Relaxed surfaces of TaW3B4 (Pm)

Miller indices refer to the conventional cell with roughly a = 6.0 Å, b = 3.1 Å, c = 4.6 Å, beta = 90.3°. A slab's termination, or an adsorbate's site, needn't be the most stable one. Unless it was free, the lattice is the bulk crystal's, which may come from another functional.

A (210) slab (20 B, 5 Ta and 15 W atoms), relaxed in r2SCAN with the first 16 atoms held:
40
Lattice="4.5592 0 0 -0.0299 8.6155 0 0 0 24.3273" pbc="T T F"
W 1.722 2.801 10.227
Ta 0.516 7.111 10.23
B 0.451 0.833 10.42
B 1.811 5.105 10.383
B 2.738 4.272 11.755
B 4.04 8.606 11.782
W 4.012 2.302 11.946
W 2.782 6.587 11.922
W 1.722 0.566 12.38
Ta 0.516 4.876 12.382
B 1.811 2.87 12.535
B 0.421 7.214 12.573
B 2.738 2.038 13.907
B 4.04 6.372 13.934
W 4.012 0.068 14.098
W 2.782 4.352 14.074
B 2.825 0.193 7.482
B 3.985 4.51 7.517
B 1.721 7.401 7.735
B 0.507 3.13 7.799
W 3.938 6.789 7.825
W 2.842 2.514 7.851
Ta 0.556 0.774 8.069
W 1.688 5.091 8.133
B 2.757 6.512 9.648
B 4.077 2.211 9.654
W 2.812 0.227 9.845
W 4.015 4.508 9.843
Ta 0.506 2.636 14.503
W 1.698 6.956 14.478
B 1.795 0.621 14.684
B 0.439 4.979 14.674
W 2.811 2.077 16.178
W 3.958 6.367 16.179
B 2.736 8.332 16.432
B 3.99 4.059 16.528
W 1.663 4.675 16.478
Ta 0.542 0.365 16.596
B 1.686 6.929 16.808
B 0.532 2.705 16.86

A (001) slab (12 B, 3 Ta and 9 W atoms), relaxed in r2SCAN with the first 8 atoms held:
24
Lattice="3.1024 0 0 0 5.9773 0 0 0 27.3866" pbc="T T F"
W 0 1.972 12.009
B 1.551 0.262 12.106
B 0 5.833 13.035
W 1.551 4.107 13.088
W 1.551 1.091 14.304
B 0 2.814 14.353
B 1.551 3.215 15.291
Ta 0 4.974 15.377
B 1.551 0.254 7.584
W 0 1.924 7.657
B 0 5.707 8.13
W 1.551 4.085 8.574
W 1.551 1.079 9.766
B 0 2.801 9.798
B 1.551 3.216 10.763
Ta 0 4.97 10.828
W 0 2.001 16.544
B 1.551 0.284 16.64
B 0 5.852 17.606
W 1.551 4.136 17.654
W 1.551 1.174 18.783
B 0 2.737 19.36
B 1.551 3.264 19.843
Ta 0 4.994 19.861

A (11-1) slab (20 B, 5 Ta and 15 W atoms), relaxed in r2SCAN with the first 14 atoms held:
40
Lattice="5.5147 0 0 -1.7701 6.4977 0 0 0 26.1595" pbc="T T F"
B 4.418 1.703 11.183
Ta 2.475 3.1 11.19
B 1.524 5.199 11.631
B -0.126 5.86 12.169
W 0.723 1.436 12.643
B 4.312 2.788 12.681
W 3.472 0.613 12.988
W 3.476 4.889 13.207
B 2.673 2.709 13.542
Ta 0.73 4.105 13.55
B -0.221 6.205 13.991
B 5.414 0.368 14.528
W 4.493 2.442 15.003
B 2.567 3.794 15.041
B 3.412 3.931 7.64
B 2.354 0.728 7.962
W 2.408 5.827 8.089
B 0.635 0.709 8.265
W -0.325 5.066 8.37
W 1.558 2.876 8.546
Ta 4.267 2.074 8.749
B 3.327 4.186 9.374
B 1.613 4.846 9.854
W 2.418 0.424 10.303
B 0.546 1.82 10.327
W 3.46 6.146 10.608
W -0.288 3.91 10.831
W 1.715 1.612 15.35
W 1.727 5.874 15.577
B 0.914 3.697 15.882
Ta -0.992 5.11 15.914
B 5.32 0.711 16.332
B 3.633 1.354 16.804
W 2.689 3.446 17.386
W -0.112 2.647 17.648
W 1.765 0.466 17.816
B 0.817 4.796 17.843
B -0.891 4.756 18.25
Ta 2.776 6.206 18.216
B 3.5 1.685 18.538

A (10-1) slab (12 B, 3 Ta and 9 W atoms), relaxed in r2SCAN with the first 8 atoms held:
24
Lattice="3.1024 0 0 0 7.4994 0 0 0 24.9357" pbc="T T F"
Ta 0 3.578 11.084
W 1.551 5.894 11.505
W 1.551 1.528 12.373
B 0 7.231 12.591
B 1.551 3.817 12.889
B 0 2.931 13.38
B 1.551 6.979 13.58
W 0 5.234 13.852
Ta 0 6.371 7.522
W 1.551 1.029 8.021
W 1.551 4.285 8.839
B 0 2.481 8.878
B 1.551 6.566 9.222
B 0 5.66 9.748
B 1.551 2.204 9.979
W 0 0.476 10.227
Ta 0 0.805 14.762
W 1.551 3.131 15.053
W 1.551 6.049 16.034
B 0 4.511 16.699
B 0 0.021 16.989
B 1.551 0.635 17.067
W 0 2.297 17.214
B 1.551 4.044 17.223
